Relaxed crystal structures

C4H4I2 (P-1), relaxed in r2SCAN+rVV10:
{"group": "P-1", "cell": {"a": 4.352, "b": 5.845, "c": 12.889, "alpha": 89.92, "beta": 93.36, "gamma": 97.71}, "sites": [["C", "2i", 0.017, 0.4321, 0.4544], ["C", "2i", 0.0592, 0.1095, 0.9778], ["C", "2i", 0.2019, 0.2667, 0.4574], ["C", "2i", 0.2581, 0.1228, 0.9021], ["H", "2i", 0.0188, 0.7364, 0.9916], ["H", "2i", 0.1128, 0.5311, 0.6169], ["H", "2i", 0.3402, 0.9723, 0.87], ["H", "2i", 0.3363, 0.2245, 0.5266], ["I", "2i", 0.2532, 0.0575, 0.3308], ["I", "2i", 0.4402, 0.4307, 0.834]]}

Rb2HI (R-3m), relaxed in r2SCAN+rVV10:
{"group": "R-3m", "cell": {"a": 4.689, "c": 23.512}, "sites": [["Rb", "6c", 0, 0, 0.2662], ["H", "3a", 0, 0, 0], ["I", "3b", 0, 0, 0.5]]}

AlHI2 (P21), relaxed in r2SCAN+rVV10:
{"group": "P2_1", "cell": {"a": 7.487, "b": 4.365, "c": 8.441, "beta": 108.52}, "sites": [["Al", "2a", 0.0404, 0, 0.1397], ["H", "2a", 0.0856, 0.2495, 0.0047], ["I", "2a", 0.3429, 0.7512, 0.2935], ["I", "2a", 0.8233, 0.2468, 0.2682]]}

(HBr)(HI) (Pmn21), relaxed in r2SCAN+rVV10:
{"group": "Pmn2_1", "cell": {"a": 6.436, "b": 5.399, "c": 5.73}, "sites": [["I", "2a", 0, -0.0135, 0], ["Br", "2a", 0, 0.5186, 0.5187], ["H", "2a", 0, 0.1995, 0.2033], ["H", "2a", 0, 0.3231, 0.6937]]}

Na2HI (P4/nmm), relaxed in r2SCAN+rVV10:
{"group": "P4/nmm", "origin": 2, "cell": {"a": 4.501, "c": 9.074}, "sites": [["Na", "2a", 0.75, 0.25, 0], ["Na", "2c", 0.25, 0.25, 0.3266], ["H", "2c", 0.25, 0.25, 0.0765], ["I", "2c", 0.25, 0.25, 0.6787]]}

Na3HI2 (Pnma), relaxed in r2SCAN+rVV10:
{"group": "Pnma", "cell": {"a": 12.03, "b": 4.263, "c": 12.528}, "sites": [["I", "4c", 0.1629, 0.25, 0.4697], ["I", "4c", 0.5148, 0.25, 0.6636], ["H", "4c", 0.254, 0.25, 0.1996], ["Na", "4c", 0.151, 0.25, 0.0569], ["Na", "4c", 0.4274, 0.25, 0.1467], ["Na", "4c", 0.2736, 0.25, 0.7738]]}

Na3HI2 (Immm), no spin, relaxed in r2SCAN+rVV10:
{"group": "Immm", "cell": {"a": 4.421, "b": 4.679, "c": 15.779}, "sites": [["Na", "2a", 0, 0, 0], ["Na", "4j", 0.5, 0, 0.3544], ["H", "2d", 0.5, 0, 0.5], ["I", "4j", 0.5, 0, 0.1508]]}

Na3HI2 (Cmcm), no spin, relaxed in r2SCAN+rVV10:
{"group": "Cmcm", "cell": {"a": 15.09, "b": 6.818, "c": 6.576}, "sites": [["Na", "4a", 0, 0, 0], ["Na", "8g", 0.1401, 0.3084, 0.25], ["H", "4c", 0, 0.2107, 0.25], ["I", "8g", 0.1506, 0.7666, 0.25]]}

Na3HI2 (Cmcm), relaxed in r2SCAN:
{"group": "Cmcm", "cell": {"a": 15.056, "b": 6.985, "c": 6.635}, "sites": [["Na", "4a", 0, 0, 0], ["Na", "8g", 0.1393, 0.3122, 0.25], ["H", "4c", 0, 0.2055, 0.25], ["I", "8g", 0.1499, 0.7623, 0.25]]}

Na3HI2 (C2/c), relaxed in r2SCAN+rVV10:
{"group": "C2/c", "cell": {"a": 6.606, "b": 13.392, "c": 14.745, "beta": 92.61}, "sites": [["Na", "4e", 0, 0.9175, 0.25], ["Na", "4e", 0, 0.4985, 0.25], ["Na", "8f", 0.7923, 0.1634, 0.1374], ["Na", "8f", 0.7437, 0.9076, 0.0429], ["H", "8f", 0.7663, 1.0003, 0.1684], ["I", "8f", 0.743, 0.8924, 0.4272], ["I", "8f", 0.7706, 0.702, 0.1495]]}

Na2HI (Cmcm), relaxed in r2SCAN+rVV10:
{"group": "Cmcm", "cell": {"a": 4.128, "b": 13.923, "c": 6.677}, "sites": [["Na", "4a", 0, 0, 0], ["Na", "4c", 0, 0.321, 0.25], ["H", "4c", 0, 0.8992, 0.25], ["I", "4c", 0, 0.6365, 0.25]]}

Na2HI (P3121), no spin, relaxed in r2SCAN+rVV10:
{"group": "P3_121", "cell": {"a": 6.737, "c": 7.853}, "sites": [["H", "3a", 0.4207, 0, "1/3"], ["Na", "6c", 0.4424, 0.2888, 0.1925], ["I", "3b", 0.3476, 0, "5/6"]]}

K3HI2 (Pnma), relaxed in r2SCAN+rVV10:
{"group": "Pnma", "cell": {"a": 13.349, "b": 4.702, "c": 13.926}, "sites": [["I", "4c", 0.1657, 0.25, 0.4814], ["I", "4c", 0.5132, 0.25, 0.6664], ["H", "4c", 0.2516, 0.25, 0.2063], ["K", "4c", 0.1449, 0.25, 0.0548], ["K", "4c", 0.4353, 0.25, 0.1477], ["K", "4c", 0.2765, 0.25, 0.7886]]}
